Relaxed crystal structures

ZnCo(PO4)(OH) (P-1), relaxed in r2SCAN+U:
{"group": "P-1", "cell": {"a": 5.27, "b": 5.58, "c": 7.371, "alpha": 94.77, "beta": 100.06, "gamma": 92.9}, "sites": [["Zn", "2i", 0.3881, 0.2918, 0.3656], ["Co", "1a", 0, 0, 0], ["Co", "1c", 0, 0.5, 0], ["H", "2i", 0.0918, 0.7577, 0.7196], ["P", "2i", 0.4441, 0.2021, 0.7819], ["O", "2i", 0.0526, 0.2741, 0.2178], ["O", "2i", 0.2575, 0.2501, 0.9162], ["O", "2i", 0.2738, 0.7739, 0.117], ["O", "2i", 0.3786, 0.9497, 0.6781], ["O", "2i", 0.4118, 0.3906, 0.6355]]}

Li2CoO2F (P-3m1), relaxed in r2SCAN+U:
{"group": "P-3m1", "cell": {"a": 2.809, "c": 6.974}, "sites": [["Co", "1a", 0, 0, 0], ["O", "2d", "1/3", "2/3", 0.1468], ["Li", "2d", "2/3", "1/3", 0.3354], ["F", "1b", 0, 0, 0.5]]}

Li2NiCoO4 (P2/m), relaxed in r2SCANh:
{"group": "P2/m", "cell": {"a": 4.966, "b": 2.778, "c": 4.997, "beta": 110.86}, "sites": [["Co", "1a", 0, 0, 0], ["Ni", "1e", 0.5, 0.5, 0], ["Li", "1f", 0, 0.5, 0.5], ["Li", "1g", 0.5, 0, 0.5], ["O", "2m", 0.2574, 0, 0.7939], ["O", "2n", 0.7715, 0.5, 0.766]]}

Li6NiCo2O6F3 (C2/m), relaxed in r2SCAN+U:
{"group": "C2/m", "cell": {"a": 4.932, "b": 8.405, "c": 6.988, "beta": 89.26}, "sites": [["Ni", "2a", 0, 0, 0], ["Co", "4g", 0, 0.3346, 0], ["O", "4i", 0.3499, 0, 0.1548], ["O", "8j", 0.3301, 0.3344, 0.1445], ["Li", "4i", 0.6641, 0, 0.3351], ["Li", "8j", 0.6711, 0.3355, 0.3365], ["F", "2c", 0, 0, 0.5], ["F", "4h", 0, 0.331, 0.5]]}

Li6CuCo2O6F3 (P-31m), relaxed in r2SCAN+U:
{"group": "P-31m", "cell": {"a": 4.904, "c": 6.995}, "sites": [["Cu", "1a", 0, 0, 0], ["Co", "2c", "1/3", "2/3", 0], ["O", "6k", 0.3424, 0, 0.149], ["Li", "6k", 0.666, 0, 0.3364], ["F", "1b", 0, 0, 0.5], ["F", "2d", "1/3", "2/3", 0.5]]}

Li6NiCo2O6F3 (P-1), relaxed in r2SCAN+U:
{"group": "P-1", "cell": {"a": 2.826, "b": 7.491, "c": 6.989, "alpha": 90.25, "beta": 89.41, "gamma": 101.84}, "sites": [["Ni", "1a", 0, 0, 0], ["Co", "2i", 0.6586, 0.3342, -0.0008], ["O", "2i", 0.0946, 0.2259, 0.1467], ["O", "2i", 0.7781, 0.5552, 0.1462], ["O", "2i", 0.4793, 0.8843, 0.1513], ["Li", "2i", 0.8934, 0.7764, 0.3367], ["Li", "2i", 0.5585, 0.1106, 0.3359], ["Li", "2i", 0.2211, 0.4447, 0.3353], ["F", "1b", 0, 0, 0.5], ["F", "2i", 0.6647, 0.3339, 0.4993]]}

Li6NiCo2O6F3 (P21/c), relaxed in r2SCAN+U:
{"group": "P2_1/c", "cell": {"a": 20.968, "b": 2.833, "c": 4.875, "beta": 90.38}, "sites": [["Ni", "2a", 0, 0, 0], ["O", "4e", 0.051, 0.0475, 0.3214], ["Li", "4e", 0.1135, 0.0002, 0.6564], ["F", "4e", 0.1682, -0.0044, -0.0082], ["Li", "4e", 0.2228, 0.0008, 0.3264], ["O", "4e", 0.2855, 0.0001, 0.6606], ["Co", "4e", 0.3341, 0, -0.0041], ["O", "4e", 0.3827, 0, 0.3311], ["Li", "4e", 0.4454, 0, 0.6652], ["F", "2b", 0.5, 0, 0]]}
